Relaxed surfaces of PtMn3O12H8 (P-1)

Miller indices refer to the conventional cell with roughly a = 5.9 Å, b = 6.3 Å, c = 6.4 Å, alpha = 71.3°, beta = 114.5°, gamma = 90.0°. A slab's termination, or an adsorbate's site, needn't be the most stable one. Unless it was free, the lattice is the bulk crystal's, which may come from another functional.

A (001) slab (48 H, 18 Mn, 72 O and 6 Pt atoms), relaxed in r2SCAN+rVV10 with the first 80 atoms held:
144
Lattice="6.2999 0 0 -0.0031 11.5971 0 0 0 31.0663" pbc="T T F"
O 4.962 0.229 11.612
O 4.936 3.151 11.601
O 4.96 6.028 11.612
O 4.934 8.95 11.601
O 1.333 0.291 12.272
O 1.331 6.09 12.272
O 1.381 2.977 12.374
O 1.379 8.775 12.374
H 4.402 0.26 12.495
H 1.329 1.992 12.464
H 4.439 3.244 12.527
H 4.401 6.059 12.495
H 1.327 7.79 12.464
H 4.437 9.043 12.527
H 2.215 0.246 12.729
H 2.214 6.044 12.729
H 2.707 3.376 13.205
H 2.706 9.175 13.205
H 0.484 0.377 13.408
H 0.52 3.361 13.44
H 0.482 6.176 13.408
H 0.519 9.16 13.44
H 3.594 1.63 13.471
H 3.592 7.429 13.471
O 3.542 0.645 13.561
O 3.54 6.443 13.561
O 3.59 3.33 13.663
O 3.588 9.129 13.663
O 6.286 0.47 14.333
O 6.261 3.392 14.322
O 6.285 6.269 14.333
O 6.259 9.191 14.322
O 2.012 4.759 15.246
O 2.011 10.558 15.246
O 2.005 2.001 15.294
O 2.003 7.8 15.294
Pt 3.282 0.482 15.533
Mn 0.132 1.939 15.537
Mn 3.281 3.381 15.533
Mn 0.131 4.823 15.529
Pt 3.281 6.28 15.533
Mn 0.131 7.737 15.537
Mn 3.28 9.179 15.533
Mn 0.129 10.621 15.529
O 4.551 2.003 15.821
O 4.558 4.761 15.772
O 4.549 7.801 15.821
O 4.556 10.559 15.772
O 0.278 0.493 16.733
O 0.302 3.369 16.744
O 0.276 6.292 16.733
O 0.301 9.168 16.744
O 2.973 3.431 17.403
O 2.971 9.23 17.403
O 3.023 0.318 17.506
O 3.021 6.117 17.506
H 6.043 3.4 17.627
H 2.969 5.132 17.596
H 6.041 9.199 17.627
H 2.968 10.93 17.596
H 6.081 0.586 17.659
H 6.079 6.385 17.659
H 3.856 3.386 17.861
H 3.854 9.184 17.861
H 4.349 0.717 18.337
H 4.347 6.516 18.337
H 2.124 3.517 18.539
H 2.123 9.316 18.539
H 2.162 0.703 18.571
H 5.234 4.77 18.602
H 2.16 6.501 18.571
H 5.232 10.569 18.602
O 5.182 3.785 18.692
O 5.181 9.583 18.692
O 5.232 0.672 18.795
O 5.23 6.47 18.795
O 1.602 0.734 19.454
O 1.627 3.61 19.465
O 1.601 6.532 19.454
O 1.625 9.409 19.465
H 0.974 0.406 8.102
H 0.971 6.203 8.103
H 2.687 2.978 8.192
H 2.684 8.775 8.191
H 1.861 4.879 8.282
H 1.859 10.677 8.282
O 1.83 0.1 8.436
O 1.814 3.341 8.403
O 1.828 5.899 8.435
O 1.812 9.14 8.403
H 5.461 3.136 8.536
H 5.46 8.934 8.537
O 4.687 3.133 9.12
O 4.686 8.932 9.12
O 4.721 0.234 9.222
O 4.719 6.032 9.222
O 0.385 1.614 10.11
O 0.384 7.412 10.11
O 0.364 4.657 10.205
O 0.362 10.455 10.205
Mn 1.615 0.231 10.434
Mn 4.79 1.626 10.371
Pt 1.63 3.144 10.393
Mn 4.786 4.636 10.391
Mn 1.613 6.029 10.434
Mn 4.788 7.425 10.371
Pt 1.628 8.943 10.393
Mn 4.785 10.435 10.391
O 2.9 1.603 10.538
O 2.898 7.402 10.538
O 2.893 4.677 10.626
O 2.892 10.476 10.626
O 3.67 2.084 20.44
O 3.668 7.883 20.441
O 3.663 5.158 20.528
O 3.661 10.957 20.529
Mn 4.949 0.733 20.633
Mn 4.948 6.531 20.633
Mn 1.777 2.126 20.675
Pt 4.933 3.618 20.673
Mn 1.773 5.135 20.695
Mn 1.775 7.924 20.675
Pt 4.932 9.416 20.673
Mn 1.772 10.934 20.695
O 6.199 2.105 20.861
O 6.197 7.903 20.862
O 6.178 5.148 20.956
O 6.176 10.947 20.956
O 1.843 0.729 21.844
O 1.842 6.528 21.844
O 1.876 3.628 21.946
O 1.874 9.427 21.946
H 1.101 3.626 22.53
H 1.099 9.424 22.53
O 4.735 0.863 22.631
O 4.733 6.662 22.631
O 4.749 3.421 22.664
O 4.748 9.219 22.664
H 4.702 1.883 22.784
H 4.701 7.682 22.784
H 3.876 3.784 22.874
H 3.876 9.583 22.875
H 5.592 0.558 22.964
H 5.589 6.356 22.965

A (001) slab (64 H, 24 Mn, 96 O and 8 Pt atoms), relaxed in r2SCAN+rVV10 with the first 64 atoms held:
192
Lattice="6.2999 0 0 -0.0031 11.5971 0 0 0 36.1979" pbc="T T F"
O 2.012 4.759 15.246
O 2.011 10.558 15.246
O 2.005 2.001 15.294
O 2.003 7.8 15.294
Pt 3.282 0.482 15.533
Mn 0.132 1.939 15.537
Mn 3.281 3.381 15.533
Mn 0.131 4.823 15.529
Pt 3.281 6.28 15.533
Mn 0.131 7.737 15.537
Mn 3.28 9.179 15.533
Mn 0.129 10.621 15.529
O 4.551 2.003 15.821
O 4.558 4.761 15.772
O 4.549 7.801 15.821
O 4.556 10.559 15.772
O 0.278 0.493 16.733
O 0.302 3.369 16.744
O 0.276 6.292 16.733
O 0.301 9.168 16.744
O 2.973 3.431 17.403
O 2.971 9.23 17.403
O 3.023 0.318 17.506
O 3.021 6.117 17.506
H 6.043 3.4 17.627
H 2.969 5.132 17.596
H 6.041 9.199 17.627
H 2.968 10.93 17.596
H 6.081 0.586 17.659
H 6.079 6.385 17.659
H 3.856 3.386 17.861
H 3.854 9.184 17.861
H 4.349 0.717 18.337
H 4.347 6.516 18.337
H 2.124 3.517 18.539
H 2.123 9.316 18.539
H 2.162 0.703 18.571
H 5.234 4.77 18.602
H 2.16 6.501 18.571
H 5.232 10.569 18.602
O 5.182 3.785 18.692
O 5.181 9.583 18.692
O 5.232 0.672 18.795
O 5.23 6.47 18.795
O 1.602 0.734 19.454
O 1.627 3.61 19.465
O 1.601 6.532 19.454
O 1.625 9.409 19.465
O 3.654 2.101 20.377
O 3.645 5.141 20.426
O 3.653 7.899 20.377
O 3.644 10.94 20.426
Mn 4.923 0.722 20.665
Mn 1.772 2.164 20.661
Pt 4.923 3.622 20.665
Mn 1.773 5.079 20.669
Mn 4.922 6.521 20.665
Mn 1.771 7.963 20.661
Pt 4.921 9.42 20.665
Mn 1.771 10.877 20.669
O 6.2 2.102 20.903
O 6.198 7.901 20.903
O 6.191 5.143 20.952
O 6.189 10.941 20.952
H 0.915 0.365 8.086
H 2.612 2.913 8.131
H 0.913 6.163 8.086
H 2.609 8.711 8.131
H 1.818 4.853 8.244
H 1.816 10.651 8.244
O 1.782 0.07 8.399
O 1.759 3.304 8.368
O 1.78 5.869 8.399
O 1.757 9.103 8.368
H 5.476 3.112 8.503
H 5.474 8.911 8.502
O 4.693 3.107 9.076
O 4.692 8.905 9.076
O 4.725 0.197 9.18
O 4.723 5.995 9.18
O 0.373 1.583 10.099
O 0.371 7.381 10.099
O 0.353 4.631 10.21
O 0.351 10.429 10.211
Mn 4.778 1.588 10.325
Mn 4.776 7.386 10.324
Mn 1.608 0.204 10.412
Pt 1.619 3.116 10.362
Mn 4.774 4.613 10.351
Mn 1.607 6.002 10.412
Pt 1.617 8.914 10.362
Mn 4.772 10.411 10.351
O 2.891 1.574 10.467
O 2.889 7.372 10.466
O 2.886 4.649 10.567
O 2.884 10.447 10.568
O 4.889 3.102 11.52
O 4.887 8.9 11.52
O 4.937 0.206 11.598
O 4.935 6.005 11.598
O 1.374 0.277 12.246
O 1.372 6.076 12.246
O 1.411 2.969 12.35
O 1.41 8.767 12.35
H 4.476 3.194 12.44
H 4.474 8.993 12.44
H 4.384 0.255 12.485
H 1.354 1.99 12.45
H 4.382 6.053 12.484
H 1.352 7.788 12.45
H 2.26 0.263 12.71
H 2.258 6.061 12.71
H 2.721 3.379 13.218
H 2.72 9.177 13.218
H 0.472 0.379 13.428
H 0.535 3.358 13.441
H 0.471 6.178 13.428
H 0.533 9.156 13.441
H 3.613 1.648 13.48
H 3.611 7.446 13.48
O 3.543 0.659 13.557
O 3.541 6.457 13.557
O 3.595 3.329 13.689
O 3.594 9.128 13.689
O 6.28 0.47 14.328
O 6.272 3.39 14.316
O 6.278 6.269 14.328
O 6.271 9.189 14.316
O 1.933 0.713 21.882
O 1.925 3.633 21.87
O 1.931 6.511 21.882
O 1.924 9.432 21.87
O 4.61 0.774 22.509
O 4.608 6.572 22.509
O 4.662 3.445 22.641
O 4.66 9.243 22.641
H 4.592 2.456 22.718
H 4.59 8.254 22.718
H 1.37 0.746 22.757
H 1.433 3.724 22.77
H 1.368 6.544 22.757
H 1.431 9.523 22.77
H 5.483 0.724 22.98
H 5.482 6.523 22.98
H 5.945 3.84 23.488
H 5.943 9.639 23.488
H 0.551 2.114 23.748
H 3.821 3.848 23.714
H 0.549 7.912 23.747
H 3.82 9.647 23.713
H 3.729 0.909 23.758
O 0.494 1.134 23.848
H 3.727 6.707 23.758
O 0.492 6.933 23.848
O 0.531 3.826 23.952
O 0.53 9.624 23.952
O 3.268 3.897 24.6
O 3.266 9.695 24.6
O 3.316 1.002 24.678
O 3.314 6.8 24.678
O 5.317 5.253 25.631
O 5.316 11.051 25.63
O 5.314 2.53 25.732
O 5.313 8.328 25.731
Pt 0.286 0.987 25.836
Mn 0.297 3.899 25.786
Mn 3.429 5.289 25.847
Pt 0.284 6.786 25.836
Mn 0.295 9.698 25.786
Mn 3.428 11.087 25.847
Mn 3.427 2.516 25.874
Mn 3.425 8.314 25.873
O 1.551 5.271 25.988
O 1.549 11.07 25.987
O 1.532 2.52 26.099
O 1.53 8.319 26.099
O 3.48 3.907 27.018
O 3.478 9.705 27.018
O 3.511 0.997 27.122
O 3.51 6.795 27.122
H 2.729 0.991 27.696
H 2.727 6.789 27.695
O 0.147 0.798 27.83
O 0.123 4.033 27.799
O 0.145 6.597 27.83
O 0.121 9.832 27.799
H 0.086 5.048 27.954
H 0.084 10.848 27.954
H 5.594 1.19 28.067
H 0.991 3.739 28.112
H 5.591 6.988 28.067
H 0.988 9.537 28.112
